Relaxed point defects in ZrNi4Mn (F-43m)

Each is one defect in a periodic cell, named by the atoms that it adds and removes. Nearby atoms may have rearranged, and its site needn't be the most stable one. Unless it was free, the lattice is the bulk crystal's, which may come from another functional.

One Zr vacancy (Mn8Ni32Zr7, net moment 42.6 μB), relaxed in r2SCAN:
47
Lattice="6.7454 0 -6.7454 -6.7454 -6.7454 0 0 6.7454 -6.7454" pbc="T T T"
Zr 3.475 3.476 -13.382
Mn 6.621 6.622 -13.365
Mn 1.631 1.632 -11.942
Ni 0.863 -0.807 -10.959
Ni -0.808 0.864 -10.959
Ni 4.197 2.516 -10.941
Ni 2.515 4.198 -10.941
Zr 6.637 3.476 -10.219
Zr 3.475 6.638 -10.219
Zr 3.375 0.029 -10.119
Zr 0.028 3.376 -10.119
Ni -0.809 -0.808 -9.255
Ni 0.847 0.848 -9.286
Ni 2.54 2.541 -9.285
Ni 4.197 4.198 -9.259
Mn 1.704 -1.749 -8.449
Mn 5.198 1.632 -8.376
Mn -1.75 1.705 -8.449
Mn 1.631 5.199 -8.376
Ni 0.868 -4.195 -7.612
Ni -0.831 -2.533 -7.589
Ni -2.533 -0.83 -7.589
Ni 4.214 -0.807 -7.608
Ni 2.541 0.848 -7.592
Ni -4.196 0.869 -7.612
Ni 0.847 2.542 -7.592
Ni -0.808 4.215 -7.608
Zr 0.008 0.009 -6.753
Zr 3.375 3.376 -6.772
Ni -0.811 -4.239 -5.933
Ni 0.845 -2.533 -5.913
Ni -4.24 -0.81 -5.933
Ni 2.51 -0.808 -5.936
Ni -2.533 0.846 -5.913
Ni 4.214 0.864 -5.936
Ni -0.809 2.511 -5.936
Ni 0.863 4.215 -5.936
Mn -1.689 -1.688 -5.055
Mn 1.704 1.705 -4.994
Ni -2.516 -4.198 -4.228
Ni -4.199 -2.516 -4.228
Ni 0.845 -0.83 -4.211
Ni -0.831 0.846 -4.211
Ni -4.193 -4.192 -2.551
Ni -2.516 -2.516 -2.546
Ni -0.811 -0.81 -2.504
Ni 0.868 0.869 -2.548

One Mn vacancy (Mn7Ni32Zr8, net moment 36.7 μB), relaxed in r2SCAN:
47
Lattice="6.7454 0 -6.7454 -6.7454 -6.7454 0 0 6.7454 -6.7454" pbc="T T T"
Zr 0.103 0.103 -13.388
Zr 3.27 3.27 -13.388
Mn 5.059 5.059 -11.883
Ni 0.817 -0.865 -10.936
Ni -0.865 0.817 -10.936
Ni 4.238 2.555 -10.936
Ni 2.555 4.238 -10.936
Zr 3.27 0.103 -10.221
Zr 0.103 3.27 -10.221
Zr -0.004 -3.368 -10.114
Zr -3.368 -0.004 -10.114
Ni -0.841 -0.841 -9.277
Ni 0.817 0.817 -9.253
Ni 2.555 2.555 -9.253
Ni 4.214 4.214 -9.277
Mn 1.765 -1.686 -8.432
Mn 5.059 1.608 -8.432
Mn -1.686 1.765 -8.432
Mn 1.608 5.059 -8.432
Ni 0.817 -4.19 -7.61
Ni -0.841 -2.532 -7.586
Ni -2.532 -0.841 -7.586
Ni 4.216 -0.843 -7.589
Ni -4.19 0.817 -7.61
Ni 2.537 0.836 -7.586
Ni 0.836 2.537 -7.586
Ni -0.843 4.216 -7.589
Zr -3.368 -3.368 -6.75
Zr -0.004 -0.004 -6.75
Ni -0.865 -4.19 -5.928
Ni 0.817 -2.508 -5.928
Ni -4.19 -0.865 -5.928
Ni 2.537 -0.84 -5.91
Ni -2.508 0.817 -5.928
Ni 4.213 0.836 -5.91
Ni -0.84 2.537 -5.91
Ni 0.836 4.213 -5.91
Mn 1.686 1.686 -5.059
Mn -1.686 -1.686 -4.98
Ni -2.533 -4.208 -4.208
Ni -4.208 -2.533 -4.208
Ni 0.836 -0.84 -4.208
Ni -0.84 0.836 -4.208
Ni -4.208 -4.208 -2.533
Ni -2.529 -2.529 -2.529
Ni -0.843 -0.843 -2.529
Ni 0.836 0.836 -2.533

One Ni vacancy (Mn8Ni31Zr8, net moment 41.3 μB), relaxed in r2SCAN:
47
Lattice="6.7454 0 -6.7454 -6.7454 -6.7454 0 0 6.7454 -6.7454" pbc="T T T"
Mn 1.678 1.678 -11.813
Mn 5.072 5.072 -11.845
Ni 0.831 -0.842 -10.954
Ni -0.842 0.831 -10.954
Ni 4.221 2.575 -10.916
Ni 2.575 4.221 -10.916
Zr -0.003 -3.369 -10.114
Zr -3.369 -0.003 -10.114
Ni -0.854 -0.854 -9.275
Ni 0.844 0.844 -9.29
Ni 2.575 2.575 -9.27
Mn 1.691 -1.689 -8.434
Mn 5.072 1.646 -8.419
Mn -1.689 1.691 -8.434
Mn 1.646 5.072 -8.419
Ni 0.831 -4.209 -7.587
Ni -0.854 -2.529 -7.6
Ni -2.529 -0.854 -7.6
Ni 4.205 -0.841 -7.586
Ni -4.209 0.831 -7.587
Ni 2.541 0.841 -7.587
Ni 0.841 2.541 -7.587
Ni -0.841 4.205 -7.586
Zr -3.369 -3.369 -6.748
Zr 0.011 0.011 -6.735
Ni -0.842 -4.209 -5.914
Ni 0.844 -2.544 -5.901
Ni -4.209 -0.842 -5.914
Ni 2.541 -0.841 -5.905
Ni -2.544 0.844 -5.901
Ni 4.209 0.835 -5.911
Ni -0.841 2.541 -5.905
Ni 0.835 4.209 -5.911
Mn -1.689 -1.689 -5.055
Mn 1.693 1.693 -5.052
Ni -2.541 -4.216 -4.216
Ni -4.216 -2.541 -4.216
Ni 0.841 -0.841 -4.204
Ni -0.841 0.841 -4.204
Zr -0.003 -3.369 -3.369
Zr -3.369 -0.003 -3.369
Ni -4.216 -4.216 -2.541
Ni -2.541 -2.541 -2.541
Ni -0.841 -0.841 -2.54
Ni 0.835 0.835 -2.536
Zr -6.744 -6.744 0.001
Zr -3.369 -3.369 -0.003
